Relaxed surfaces of W2TeSe3As3 (P312)

Miller indices refer to the conventional cell with roughly a = 6.6 Å, c = 11.7 Å. A slab's termination, or an adsorbate's site, needn't be the most stable one. Unless it was free, the lattice is the bulk crystal's, which may come from another functional.

A (0001) slab (6 As, 6 Se, 2 Te and 4 W atoms), relaxed in r2SCAN+rVV10 with the first 4 atoms held:
18
Lattice="6.572 0 0 -3.286 5.6915 0 0 0 23.1699" pbc="T T F"
Se 3.291 0.006 10.936
Se 1.646 2.839 10.936
Se 4.921 2.847 10.936
Te 0 0 11.153
Te 0 0 7.378
Se 3.289 0.006 7.587
Se 1.647 2.84 7.587
Se 4.923 2.845 7.587
W -0.003 1.929 9.262
W 3.286 1.897 9.26
W -1.614 4.73 9.262
W 1.617 4.724 9.262
As -1.094 1.897 14.496
As 2.19 3.796 14.496
As -1.097 5.69 14.496
As 4.382 0.001 15.813
As 1.096 1.896 15.813
As 4.38 3.795 15.813

A (10-13) slab (24 As, 24 Se, 8 Te and 16 W atoms), relaxed in r2SCAN+rVV10 with the first 28 atoms held:
72
Lattice="6.572 0 0 3.286 20.733 0 0 0 27.6599" pbc="T T F"
As 5.475 14.32 11.674
As 4.38 16.629 11.683
Se 3.291 7.626 11.977
Te 6.572 7.744 12.159
Te 3.286 0.911 12.272
Se 6.567 1.039 12.448
W 3.286 3.571 12.737
As 2.191 12.76 12.749
W 6.572 3.546 12.754
As 7.669 15.067 12.758
Se 1.635 5.278 13.594
Se 4.932 5.271 13.599
As 5.478 11.195 13.827
As 4.381 13.507 13.833
Se 4.937 19.425 14.065
Se 8.212 19.418 14.07
W 1.617 1.19 14.377
W 4.955 1.19 14.377
As 2.189 9.633 14.903
As 7.666 11.941 14.911
Se 6.577 2.939 15.205
Te 3.286 3.057 15.388
Te 3.286 16.957 15.501
Se 6.567 17.085 15.676
As 5.477 8.073 15.977
As 4.383 10.38 15.987
W 3.286 19.617 15.965
W 6.572 19.592 15.982
Se 6.554 11.516 6.865
As 5.846 19.183 7.439
Se 4.872 8.33 7.544
Se 1.661 8.33 7.553
Te 3.263 12.874 7.627
W 1.915 10.661 8.176
W 4.614 10.661 8.163
As 8.877 18.447 8.417
As 7.439 20.408 8.591
Te 6.569 5.763 9.013
Se 3.286 5.847 9.185
As 4.405 19.39 9.416
W 6.549 8.432 9.514
As 5.567 17.185 9.504
W 3.275 8.37 9.565
Se 1.63 10.139 10.495
Se 4.896 10.161 10.482
As 8.832 15.685 10.639
As 7.73 17.943 10.575
Se 1.635 3.407 10.824
Se 4.937 3.404 10.825
W 1.674 5.913 11.129
W 4.9 5.908 11.133
Se 1.648 0.576 16.84
Se 4.925 0.575 16.842
As 7.601 9.008 17.023
As 2.117 6.749 17.058
Se 8.212 14.53 17.111
Se 4.947 14.533 17.236
W 4.96 17.091 17.605
W 8.183 17.078 17.617
As 4.279 7.484 18.145
As 5.441 5.28 18.235
Se 6.57 18.851 18.427
Te 3.288 18.951 18.603
W 3.182 14.81 19.022
W 6.685 14.798 19.033
As 2.413 4.272 19.076
As 7.546 6.231 19.218
Se 4.941 16.303 20.066
Se 8.213 16.398 20.139
As 4.006 5.514 20.214
Se 3.116 12.764 20.181
Te 6.904 12.576 20.263

A (10-12) slab (36 As, 36 Se, 12 Te and 24 W atoms), relaxed in r2SCAN+rVV10 with the first 38 atoms held:
108
Lattice="13.144 0 0 0 16.3673 0 0 0 27.009" pbc="T T F"
As 4.381 15.789 11.46
As 10.953 15.789 11.46
As 5.478 13.522 11.91
As 12.05 13.522 11.91
W 3.286 5.833 12.345
W 9.858 5.833 12.345
Te 3.286 3.133 12.414
Te 9.858 3.133 12.414
W 0 5.812 12.367
W 6.572 5.812 12.367
Se 6.567 3.294 12.561
Se 13.139 3.294 12.561
Se 1.635 7.675 12.849
Se 8.207 7.675 12.849
As 1.094 14.467 12.825
As 7.666 14.467 12.825
Se 4.932 7.67 12.854
Se 11.504 7.67 12.854
As 2.189 12.203 13.273
As 8.761 12.203 13.273
As 4.383 13.149 14.188
As 10.955 13.149 14.188
W 1.617 3.822 14.422
W 4.955 3.822 14.422
W 8.189 3.822 14.422
W 11.527 3.822 14.422
Se 1.651 1.311 14.61
Se 4.926 1.305 14.615
Se 8.223 1.311 14.61
Se 11.498 1.305 14.615
As 5.477 10.885 14.634
As 12.049 10.885 14.634
Se 0.005 5.7 14.89
Se 6.577 5.7 14.89
Te 3.286 5.851 15.045
Te 9.858 5.851 15.045
As 1.095 11.831 15.549
As 7.667 11.831 15.549
Se 1.621 10.402 7.016
Se 8.259 10.353 6.976
Se 4.915 11.426 7.206
As 0.137 2.472 7.545
As 1.6 0.512 7.753
Se 11.463 11.785 8.086
As 9.484 0.66 8.189
Te 6.584 7.222 8.204
Te 13.12 7.284 8.209
Se 3.301 7.366 8.384
Se 9.911 7.409 8.403
W 6.234 9.787 8.417
W 3.634 9.762 8.467
W 10.062 9.839 8.516
W 12.908 9.877 8.471
As 3.578 1.532 8.971
As 11.479 15.843 9.055
As 11.535 1.909 9.153
As 5.337 15.985 9.196
As 7.788 0.572 10.128
As 1.614 0.607 10.178
W 4.929 7.838 10.334
W 1.663 7.879 10.309
W 8.257 7.879 10.312
W 11.507 7.903 10.346
Se 1.632 5.344 10.486
Se 4.939 5.308 10.499
Se 8.215 5.343 10.487
Se 11.513 5.358 10.489
As 2.344 14.643 10.62
As 8.786 14.721 10.659
Se 3.318 9.781 10.85
Se 9.853 9.785 10.906
Te 0.057 9.99 11.031
Te 6.582 9.979 10.971
As 9.04 9.718 15.829
As 2.166 9.667 15.873
Se 3.276 15.566 16.435
Se 9.811 15.566 16.439
W 6.571 1.748 16.467
W 0 1.782 16.464
W 3.288 1.767 16.484
W 9.845 1.77 16.484
Te 13.131 15.336 16.463
As 4.181 10.752 16.839
As 11.022 10.808 16.828
Te 6.558 15.344 16.845
Se 1.643 3.641 16.952
Se 4.959 3.61 16.972
Se 8.18 3.614 16.971
Se 11.498 3.641 16.951
As 12.046 8.582 17.036
As 4.784 8.488 17.756
As 8.478 8.828 18.066
As 1.061 9.52 18.086
W 1.731 16.311 18.248
W 11.382 16.309 18.237
As 2.612 7.621 18.605
W 4.469 15.916 18.572
W 8.642 15.926 18.582
As 10.452 8.046 18.846
Se 3.311 1.698 19.053
Se 9.809 1.705 19.051
Te 6.555 1.241 19.229
Te 13.127 1.701 19.261
Se 2.424 14.656 19.749
Se 10.687 14.68 19.766
As 3.918 9.176 19.872
Se 5.356 14.223 20.07
Se 7.754 14.23 20.076
